Relaxed structures from a DFT study of interstitial H in a stack of amorphous HfO2 between W(110) electrodes with 6.2 more O per nm²

They can include metastable forms and reference structures, such as a clean host or a free molecule. Learned potentials proposed many of the starting structures, and made any amorphous part.

A periodic cell (HHf52O118W80), relaxed in r2SCAN:
251
Lattice="10.3903 0 0 -0.9665 10.9352 0 -1.0394 0.0606 28.8357" pbc="T T T"
W 0.129 2.034 0.042
W 7.886 2.567 0.035
W 5.175 3.382 0.005
W 7.698 5.376 0.018
W 7.15 10.825 0.023
W 2.538 4.06 0.062
W -0.101 4.812 0.332
W 0.87 8.535 2.143
W 3.273 10.589 2.135
W 1.586 0.323 2.182
W 9.334 0.995 2.234
W 6.654 1.68 2.229
W 4.007 2.367 2.168
W 6.447 4.404 2.224
W 3.781 5.097 2.224
W 8.823 6.514 2.237
W 6.194 7.149 2.172
W 3.543 7.861 2.169
W 8.602 9.198 2.173
W 5.951 9.879 2.15
W 1.367 3.023 2.25
W 9.079 3.712 2.287
W 1.13 5.821 2.27
W 5.44 0.677 4.418
W 4.975 6.158 4.431
W 7.393 8.2 4.441
W 4.719 8.894 4.407
W 2.063 9.567 4.439
W -0.59 10.241 4.445
W 2.784 1.347 4.453
W 0.132 2.031 4.498
W 7.867 2.718 4.477
W 5.201 3.412 4.455
W 2.55 4.091 4.456
W -0.118 4.768 4.474
W 7.619 5.456 4.468
W 2.32 6.841 4.453
W -0.356 7.513 4.46
W 7.145 10.922 4.455
W 3.53 7.866 6.647
W 5.94 9.871 6.644
W 9.336 0.987 6.737
W 6.663 1.695 6.655
W 3.982 2.385 6.671
W 1.34 3.062 6.741
W 6.422 4.414 6.696
W 3.778 5.099 6.685
W 1.06 5.792 6.665
W 6.181 7.159 6.668
W 0.843 8.567 6.655
W 8.583 9.187 6.716
W 3.265 10.579 6.691
W 1.584 0.313 6.77
W 9.079 3.757 6.765
W 8.833 6.465 6.766
W 2.236 6.862 8.617
W 5.497 0.696 8.723
W 4.98 6.133 8.841
W 7.94 2.678 8.89
W 5.309 3.307 8.931
W 2.559 4.153 8.862
W -0.261 7.4 8.921
W 7.352 8.127 8.946
W 4.784 8.772 8.912
W -0.523 10.127 8.919
W 7.12 10.915 8.854
W 3.033 1.445 9.049
W 0.323 2.056 9.017
W 7.538 5.433 9.05
W 2.094 9.65 8.981
W -0.051 4.682 9.21
O 3.286 5.846 10.112
O 5.369 10.38 10.186
O 7.922 9.651 10.258
O 0.631 0.593 10.413
O 3.592 3.189 10.363
O 8.309 4.066 10.397
O 5.767 4.848 10.378
O 8.289 1.326 10.53
O 7.896 6.879 10.517
O 3.355 8.712 10.515
O 0.364 3.234 10.719
O 3.113 0.143 10.815
O 0.066 6.285 10.765
Hf 1.712 7.589 11.407
Hf 6.8 2.816 11.542
Hf 4.066 4.891 11.835
O -0.043 8.629 11.767
Hf 3.845 10.41 11.871
Hf 6.956 10.572 11.931
O 6.21 0.979 12.125
Hf 0.494 10.575 12.053
Hf 9.023 7.171 12.223
Hf -0.086 2.39 12.489
O 5.4 9.22 12.509
O 9.837 0.184 12.568
O 2.522 6.167 12.551
O 5.533 3.683 12.803
O 2.301 9.177 12.756
O 1.729 1.55 12.908
O 8.274 2.607 12.894
O 7.862 8.812 12.894
O 5.078 6.15 13.162
O 3.115 3.884 13.341
O 0.105 4.011 13.608
O 0.02 6.493 13.555
O 4.134 0.361 13.726
O 7.78 6.388 13.695
Hf 6.139 7.803 13.789
O 0.261 9.898 14.133
O 7.711 0.138 14.22
Hf 1.654 5.2 14.172
Hf 3.131 2.071 14.342
O -0.455 1.455 14.64
Hf 8.692 10.201 14.575
Hf 5.333 4.728 14.695
Hf 2.187 9.749 14.772
Hf 8.028 2.246 14.89
O 7.198 4.09 14.94
Hf 9.124 5.471 15.012
O 4.508 8.699 14.978
O 7.146 8.848 15.302
O 4.643 2.919 15.519
O 3.455 5.492 15.518
O 1.895 3.237 15.569
O 2.248 0.735 15.721
O 5.801 6.604 15.786
O 2.164 7.981 15.824
O 0.661 5.611 15.904
Hf 5.557 10.262 15.864
O 9.367 3.448 15.997
O -1.082 7.538 15.974
O 6.743 1.368 16.208
O 3.494 10.502 16.391
Hf 0.433 1.867 16.45
O 8.841 10.793 16.512
Hf 3.916 7.309 16.622
O 8.191 5.552 16.88
Hf 7.447 7.478 16.932
Hf 2.769 4.262 17.246
Hf 0.623 7.345 17.181
O 0.66 9.484 17.376
Hf 5.455 2.395 17.453
O 6.184 9.229 17.46
Hf 2.949 0.083 17.648
H 9.258 2.014 17.748
O 4.859 4.42 17.678
O 2.55 6.251 17.739
O 0.83 3.382 17.855
O 3.467 2.1 17.952
Hf 9.215 4.139 17.986
O 7.288 3.262 18.152
O 1.092 0.939 18.366
O -0.046 5.772 18.46
O 8.698 8.177 18.507
O 4.063 8.409 18.547
Hf -1.093 10.168 18.472
O 5.832 0.587 18.6
O 6.504 6.772 18.718
O 7.488 10.917 19.097
O 1.212 7.795 19.177
O 2.502 4.278 19.317
Hf 6.135 4.82 19.318
Hf 5.751 9.727 19.42
O 2.327 10.665 19.561
Hf 7.791 1.859 19.657
O 8.125 5.107 19.748
Hf 1.443 2.568 19.774
O 5.629 2.778 19.751
O -0.751 2.665 19.965
Hf 1.289 5.797 19.979
Hf 2.733 8.563 20.092
Hf 8.118 7.103 20.173
Hf 4.706 1.095 20.39
O -0.607 9.852 20.381
O 6.675 8.534 20.835
O 3.106 2.219 20.95
O 4.223 9.863 20.868
O 6.869 0.653 20.957
O 2.841 6.651 21.02
O -0.381 6.754 21.013
O 0.891 4.112 21.233
O 5.801 5.233 21.202
O 0.869 1.41 21.628
O 7.707 2.977 21.646
O 1.812 9.192 21.855
Hf -0.634 3.006 22.146
Hf 0.117 10.248 22.093
O 7.743 6.865 22.411
O 4.859 1.111 22.471
Hf 6.969 4.855 22.811
O 4.126 8.091 22.828
Hf 6.889 1.387 22.923
Hf 2.437 2.28 22.935
Hf 6.125 8.134 22.898
Hf 3.487 10.039 22.879
O 9.119 4.777 23.043
Hf 3.32 6.171 22.988
Hf -0.566 6.722 23.001
O 8.922 1.311 23.186
O -0.911 8.883 23.193
O 2.663 0.224 23.26
O 5.725 10.146 23.328
O 3.034 4.198 23.455
O 1.411 6.712 23.499
O 5.416 6.13 23.575
O 6.256 3.21 23.712
O 0.614 2.623 23.852
O 3.655 10.154 24.916
O 0.81 0.112 24.997
O 3.03 2.067 24.989
O 6.236 8.181 24.987
O 6.783 1.185 25.109
Hf -0.732 1.429 25.07
O -0.845 7.007 25.067
O 7.254 5.29 25.166
O 3.347 6.36 25.202
O 1.098 8.967 25.182
O 7.84 10.454 25.231
Hf -0.978 9.157 25.287
Hf 1.848 10.963 25.381
O 8.706 3.153 25.49
Hf 2.818 4.026 25.605
O 0.956 4.954 25.562
Hf 5.791 10.147 25.617
Hf 1.439 7.013 25.701
Hf 6.526 3.154 25.756
O 4.824 4.337 25.765
Hf 5.481 6.336 25.777
Hf -1.176 5.078 26.162
O 0.079 6.649 27.286
O 2.831 0.191 27.392
O -0.031 1.033 27.37
O 7.294 4.113 27.41
O 4.785 7.641 27.354
O 2.139 8.264 27.45
O -0.625 9.132 27.382
O 4.609 10.429 27.415
O 5.265 2.315 27.473
O 2.483 3.016 27.454
O 7.028 9.679 27.471
O -0.278 3.809 27.652
W 4.466 0.644 28.75
W 1.734 1.338 28.733
W -1.235 7.511 28.743
W 6.49 8.032 28.728
W 3.759 8.828 28.709
W 1.102 9.538 28.734
W -1.632 10.346 28.724
W 4.13 6.082 28.822
W 1.475 6.758 28.823

A periodic cell (HHf52O118W80), relaxed in r2SCAN:
251
Lattice="10.3903 0 0 -0.9665 10.9352 0 -1.0394 0.0606 28.8357" pbc="T T T"
W 0.131 2.052 0.04
W 7.9 2.589 0.017
W 5.177 3.392 0.002
W 7.14 10.839 0.031
W 2.532 4.069 0.063
W -0.097 4.827 0.338
W 3.274 10.604 2.141
W 1.584 0.335 2.189
W 9.333 1.012 2.233
W 6.659 1.693 2.223
W 4.008 2.377 2.17
W 6.45 4.414 2.214
W 3.784 5.106 2.22
W 8.825 6.52 2.234
W 6.195 7.158 2.17
W 3.545 7.87 2.174
W 0.873 8.545 2.153
W 8.602 9.212 2.172
W 5.954 9.892 2.158
W 1.369 3.035 2.252
W 9.08 3.724 2.284
W 1.136 5.832 2.277
W 5.45 0.686 4.419
W 4.985 6.164 4.428
W 7.403 8.206 4.439
W 4.729 8.902 4.405
W 2.072 9.577 4.44
W -0.58 10.251 4.444
W 2.795 1.356 4.454
W 0.141 2.039 4.496
W 7.875 2.725 4.473
W 5.213 3.419 4.451
W 2.563 4.097 4.453
W -0.111 4.775 4.471
W 7.628 5.461 4.463
W 2.332 6.846 4.452
W -0.349 7.521 4.458
W 7.155 10.93 4.453
W 3.55 7.877 6.638
W 5.96 9.874 6.641
W 9.356 0.994 6.736
W 6.679 1.7 6.654
W 4.002 2.388 6.672
W 1.354 3.068 6.734
W 6.437 4.415 6.692
W 3.795 5.102 6.677
W 1.076 5.795 6.651
W 6.2 7.159 6.662
W 0.861 8.573 6.652
W 8.601 9.194 6.713
W 3.285 10.584 6.692
W 1.602 0.32 6.772
W 9.095 3.761 6.765
W 8.849 6.47 6.759
W 2.259 6.866 8.596
W 5.529 0.692 8.724
W 2.574 4.161 8.845
W 4.997 6.129 8.833
W 7.151 10.911 8.844
W 7.968 2.679 8.884
W 5.327 3.301 8.94
W -0.237 7.408 8.898
W 7.377 8.118 8.939
W 4.813 8.76 8.9
W -0.488 10.139 8.924
W 3.048 1.456 9.037
W 0.357 2.069 9.027
W 7.553 5.424 9.05
W 2.114 9.661 9.006
W -0.016 4.681 9.206
O 3.291 5.875 10.127
O 5.408 10.363 10.188
O 7.962 9.64 10.251
O 0.634 0.628 10.448
O 3.598 3.191 10.367
O 8.308 4.056 10.414
O 5.778 4.85 10.383
O 8.318 1.309 10.533
O 7.892 6.865 10.533
O 3.405 8.7 10.508
O 3.155 0.165 10.826
O 0.366 3.244 10.762
O 0.094 6.258 10.756
Hf 1.772 7.548 11.363
Hf 6.847 2.763 11.516
Hf 4.069 4.841 11.787
O 0.019 8.534 11.843
Hf 3.893 10.39 11.818
Hf 6.994 10.527 11.906
Hf 0.528 10.496 11.975
O 6.264 0.933 12.145
Hf 9.066 7.106 12.177
Hf -0.049 2.28 12.459
O 5.449 9.176 12.496
O 9.88 0.088 12.562
O 2.538 6.124 12.569
O 2.35 9.16 12.721
O 5.551 3.625 12.789
O 1.782 1.451 12.915
O 8.332 2.487 12.876
O 7.913 8.742 12.896
O 5.123 6.086 13.136
O 3.08 3.797 13.259
O 0.028 6.37 13.563
O 4.245 0.3 13.745
O 0.035 3.889 13.742
O 7.815 6.31 13.679
Hf 6.181 7.736 13.729
Hf 1.679 5.105 14.142
O 0.31 9.816 14.145
O 7.769 0.041 14.208
Hf 3.221 2.006 14.258
O -0.362 1.333 14.602
Hf 5.473 4.657 14.624
Hf 8.753 10.086 14.556
Hf 2.237 9.691 14.719
Hf 8.103 2.069 14.867
O 7.352 3.979 14.883
Hf 9.15 5.354 14.897
O 4.527 8.588 14.916
O 7.168 8.756 15.294
O 4.774 2.847 15.434
O 1.993 3.158 15.539
O 3.515 5.415 15.455
O 2.353 0.657 15.687
O 5.873 6.513 15.741
O 2.201 7.904 15.758
Hf 5.568 10.156 15.779
O 0.679 5.49 15.908
O -1.003 7.598 16.058
O 6.801 1.225 16.226
O 9.264 2.941 16.323
Hf 0.605 1.761 16.369
O 3.552 10.397 16.404
Hf 3.981 7.184 16.488
O 8.839 10.763 16.544
O 8.27 5.493 16.781
Hf 7.505 7.435 16.931
Hf 0.724 7.279 17.145
Hf 5.473 2.332 17.347
Hf 2.734 4.25 17.26
O 6.161 9.232 17.443
O 0.724 9.431 17.388
Hf 3.035 0.04 17.651
O 4.826 4.33 17.666
O 2.651 6.255 17.686
O 0.858 3.302 17.777
H 8.289 0.287 17.877
O 3.503 2.064 17.928
Hf 9.249 4.163 18.001
O 7.229 3.182 18.121
O 1.108 0.897 18.292
O 0.045 5.737 18.416
Hf -0.956 10.014 18.451
O 6.425 6.695 18.596
O 8.565 8.148 18.634
O 5.782 0.662 18.676
O 4.085 8.494 18.696
O 8.44 0.136 18.829
Hf 6.139 4.78 19.227
O 1.212 7.776 19.195
O 2.385 4.292 19.321
Hf 5.634 9.719 19.414
O -0.819 2.652 19.599
O 8.154 5.041 19.559
O 2.255 10.677 19.58
Hf 1.338 2.559 19.748
Hf 7.667 2.018 19.843
O 5.656 2.867 20.004
Hf 1.176 5.81 20.072
Hf 2.703 8.555 20.183
Hf 7.879 6.982 20.289
Hf 4.618 1.144 20.412
O -0.699 10.041 20.397
O 6.539 8.535 20.817
O 3.011 2.236 20.94
O 4.148 9.972 20.891
O 7.028 0.559 20.99
O -0.531 6.73 21.008
O 6.227 5.551 21.082
O 2.773 6.62 21.058
O 0.727 4.09 21.204
O 0.763 1.513 21.662
O 7.794 2.982 21.678
O 1.718 9.244 21.873
Hf 0.052 10.346 22.143
O 4.874 1.16 22.449
Hf -0.623 3.055 22.369
O 7.718 7.01 22.528
O 4.034 8.152 22.774
Hf 6.038 8.177 22.924
Hf 3.435 10.107 22.902
Hf 6.914 1.36 22.966
Hf 2.403 2.352 22.966
Hf 6.972 4.952 22.951
Hf -0.613 6.849 23.032
O 9.081 4.877 23.108
Hf 3.245 6.233 23.066
O 2.637 0.303 23.232
O -0.941 8.956 23.206
O 8.925 1.327 23.286
O 2.983 4.256 23.435
O 5.667 10.172 23.352
O 5.345 6.166 23.513
O 1.347 6.789 23.518
O 6.266 3.228 23.673
O 0.611 2.709 23.954
O 0.762 0.154 24.914
O 3.595 10.214 24.924
O 3.011 2.116 24.982
O 6.124 8.204 25
O 6.74 1.199 25.112
O 7.195 5.355 25.125
O -0.898 7.073 25.089
Hf -0.789 1.437 25.244
O 3.304 6.42 25.218
O 1.06 9.022 25.2
Hf -1.011 9.198 25.327
O 7.791 10.477 25.286
Hf 2.757 0.08 25.4
O 8.654 3.207 25.438
O 0.923 5.011 25.566
Hf 2.764 4.069 25.666
O 4.783 4.366 25.708
Hf 1.39 7.061 25.75
Hf 5.745 10.16 25.676
Hf 6.467 3.169 25.754
Hf 5.422 6.361 25.848
Hf -1.235 5.116 26.207
O -0.037 1.068 27.317
O 0.04 6.676 27.298
O 2.82 0.209 27.39
O 5.264 2.348 27.448
O 2.463 3.014 27.447
O 7.281 4.145 27.353
O 4.752 7.681 27.363
O -0.636 9.166 27.388
O 4.583 10.446 27.426
O 2.112 8.28 27.457
O 6.995 9.67 27.48
O -0.298 3.82 27.635
W 1.731 1.354 28.74
W 6.471 8.033 28.734
W 3.733 8.845 28.73
W -1.631 10.366 28.749
W 4.457 0.658 28.768
W 6.655 5.448 28.826
W 4.127 6.088 28.807
W 1.465 6.763 28.831
W -1.252 7.527 28.764
W 1.082 9.55 28.752

A periodic cell (HHf52O118W80), relaxed in r2SCAN:
251
Lattice="10.3903 0 0 -0.9665 10.9352 0 -1.0394 0.0606 28.8357" pbc="T T T"
W 7.877 2.589 0.024
W 5.161 3.38 0.019
W 7.684 5.394 0
W 2.497 6.702 0.003
W 7.136 10.844 0.026
W 0.115 2.05 0.05
W 2.521 4.063 0.08
W -0.112 4.828 0.33
W 0.861 8.54 2.148
W 3.259 10.603 2.146
W 1.574 0.33 2.19
W 9.325 1.01 2.23
W 6.649 1.691 2.232
W 3.997 2.373 2.184
W 6.438 4.414 2.221
W 3.772 5.104 2.231
W 8.816 6.52 2.238
W 6.184 7.155 2.171
W 3.536 7.869 2.183
W 8.594 9.207 2.169
W 5.947 9.892 2.156
W 1.357 3.033 2.257
W 9.068 3.727 2.284
W 1.122 5.829 2.275
W 5.44 0.682 4.425
W 4.968 6.161 4.433
W 7.385 8.207 4.435
W 4.713 8.898 4.396
W 2.06 9.574 4.449
W -0.589 10.245 4.436
W 7.14 10.931 4.449
W 2.782 1.353 4.465
W 0.132 2.042 4.492
W 7.859 2.729 4.471
W 5.197 3.416 4.459
W 2.548 4.097 4.464
W -0.123 4.773 4.474
W 7.613 5.456 4.46
W 2.313 6.844 4.458
W -0.357 7.518 4.456
W 3.534 7.883 6.648
W 5.943 9.893 6.643
W 9.35 0.988 6.682
W 6.656 1.717 6.663
W 3.995 2.39 6.681
W 6.422 4.419 6.709
W 3.78 5.103 6.684
W 1.049 5.791 6.657
W 6.173 7.159 6.65
W 0.837 8.565 6.669
W 8.597 9.185 6.687
W 3.274 10.582 6.702
W 1.599 0.315 6.775
W 1.346 3.061 6.751
W 9.079 3.748 6.763
W 8.834 6.462 6.753
W 2.23 6.87 8.592
W 7.14 10.899 8.743
W 5.529 0.711 8.754
W 2.574 4.167 8.841
W 4.966 6.145 8.841
W 8.011 2.649 8.901
W -0.302 7.381 8.938
W 7.345 8.127 8.856
W 4.78 8.783 8.91
W -0.535 10.126 8.92
W 3.084 1.458 9.048
W 0.27 2.007 8.997
W 5.31 3.325 9.001
W 7.515 5.403 9.011
W 2.101 9.646 9.02
W -0.052 4.652 9.188
O 3.249 5.937 10.186
O 7.988 9.687 10.173
O 5.472 10.414 10.2
O 8.153 6.947 10.315
O 3.558 3.188 10.374
O 8.373 4.111 10.366
O 5.782 4.912 10.376
O 0.64 0.616 10.456
O 3.435 8.729 10.533
O 0.417 3.198 10.672
O 3.156 0.122 10.82
O 0.166 6.197 10.76
O 8.485 1.484 11.02
Hf 1.855 7.511 11.38
Hf 6.867 2.75 11.546
Hf 4.016 4.82 11.798
O 0.096 8.454 11.905
Hf 3.892 10.387 11.883
Hf 6.982 10.437 11.863
Hf 0.54 10.444 11.968
Hf 9.107 7.05 12.133
O 6.279 0.943 12.199
Hf -0.175 2.16 12.305
O 5.42 9.157 12.525
O 2.406 6.057 12.632
O 8.914 10.88 12.554
O 5.533 3.634 12.741
O 7.885 8.62 12.817
O 2.368 9.113 12.752
O 1.695 1.408 12.866
O 8.325 2.966 13.106
O 4.983 6.088 13.077
O 7.652 6.017 13.23
O 3.169 3.82 13.395
O 0.215 3.82 13.499
O 4.174 0.267 13.727
O -0.178 6.254 13.713
Hf 6.178 7.607 13.7
Hf 1.599 5.074 14.244
O 0.279 9.71 14.22
O 6.748 10.938 14.192
Hf 3.095 1.94 14.261
Hf 8.836 4.823 14.32
O -0.461 1.28 14.548
Hf 8.724 10.056 14.515
Hf 5.23 4.557 14.601
Hf 2.217 9.611 14.783
Hf 7.986 1.986 14.903
O 4.546 8.504 14.911
O 7.016 3.807 15.091
O 7.351 8.592 15.264
O 4.654 2.666 15.396
O 1.88 3.131 15.501
O 3.47 5.384 15.504
O 5.912 6.418 15.51
Hf 5.433 10.155 15.684
O 2.291 0.603 15.755
O 9.321 3.17 15.931
O 2.261 7.917 15.917
O 8.517 5.784 16.105
O 0.864 5.428 16.202
Hf 0.551 1.713 16.334
O 3.503 10.454 16.297
O 6.816 1.202 16.377
O 8.803 10.757 16.491
Hf 4.18 7.079 16.566
Hf 7.445 7.419 17.008
Hf 2.539 4.262 17.242
O -0.929 8.017 17.208
Hf 5.314 2.315 17.32
O 5.99 9.259 17.285
O 4.886 4.277 17.486
Hf -0.976 4.602 17.481
Hf 1.034 7.331 17.485
H 8.162 0.509 17.74
O 1.015 9.423 17.75
Hf 3.14 0.104 17.792
O 3.31 2.21 17.769
O 0.636 3.205 17.786
O 2.847 6.222 17.833
O 5.726 6.678 18.019
O 1.014 0.805 18.205
O 7.736 3.522 18.219
Hf -0.975 9.839 18.262
O 5.237 0.538 18.543
O 0.199 5.727 18.596
O 8.258 0.384 18.7
O 8.036 5.99 18.66
O 4.065 8.636 18.762
Hf 6.256 4.92 18.898
O 7.703 8.612 18.869
O 2.292 4.141 19.292
Hf 5.694 9.764 19.331
O 5.783 2.878 19.547
O 1.5 7.631 19.519
Hf 1.54 2.252 19.736
O 2.884 0.496 19.82
Hf 7.889 2.194 19.805
O -0.575 2.556 20.141
Hf 1.315 5.621 20.248
O -0.756 9.822 20.269
Hf 7.922 7.197 20.377
Hf 4.684 1.306 20.456
Hf 3.116 8.215 20.459
O 6.67 5.537 20.814
O 4.078 10.099 20.83
O 6.925 0.762 20.855
O 6.27 8.468 20.905
O -0.576 6.679 21
O 3.236 2.586 21.099
O 3.096 6.246 21.107
O 0.986 4.173 21.599
O 0.998 1.419 21.67
O 7.789 3.127 21.671
O 1.851 9.199 21.737
Hf 0.2 10.263 21.891
Hf -0.527 3.036 22.273
O 4.891 1.214 22.529
O 7.761 7.095 22.592
O 4.009 8.132 22.638
Hf 6.935 1.4 22.937
Hf 7.095 4.944 22.889
Hf 3.473 10.14 22.862
Hf 2.491 2.323 22.992
Hf -0.524 6.842 23.027
Hf 6.026 8.158 22.96
O -1.247 4.873 23.131
Hf 3.333 6.114 23.147
O 8.945 1.332 23.197
O -0.743 8.984 23.153
O 2.665 0.217 23.266
O 5.411 6.123 23.349
O 5.696 10.186 23.299
O 1.43 6.778 23.49
O 3.044 4.206 23.607
O 6.332 3.264 23.676
O 0.635 2.599 23.945
O 3.683 10.177 24.907
O 3.089 2.075 25.04
O 6.049 8.185 25.036
O 0.844 0.163 25.106
O 6.796 1.207 25.084
Hf -0.733 1.424 25.137
O 7.254 5.356 25.127
O -0.825 7.072 25.067
O 1.149 8.995 25.206
O 7.837 10.43 25.199
O 3.39 6.435 25.262
Hf -0.919 9.216 25.28
Hf 1.884 10.986 25.415
O 8.708 3.181 25.468
O 0.985 4.994 25.573
Hf 6.528 3.172 25.748
Hf 2.83 4.03 25.727
O 4.852 4.37 25.729
Hf 5.772 10.169 25.656
Hf 1.457 7.055 25.756
Hf 5.494 6.336 25.945
Hf -1.153 5.102 26.16
O 0.07 6.665 27.287
O 2.823 0.194 27.42
O -0.082 1.05 27.366
O 7.279 4.139 27.377
O 4.752 7.678 27.412
O -0.645 9.143 27.372
O 4.59 10.454 27.421
O 5.254 2.34 27.458
O 2.445 2.978 27.485
O 2.124 8.282 27.477
O 7.005 9.697 27.467
O -0.286 3.829 27.642
W -1.248 7.525 28.746
W 6.475 8.046 28.735
W -1.643 10.355 28.729
W 4.459 0.663 28.768
W 1.72 1.343 28.752
W 4.113 6.084 28.814
W 3.733 8.848 28.75
W 1.074 9.547 28.756
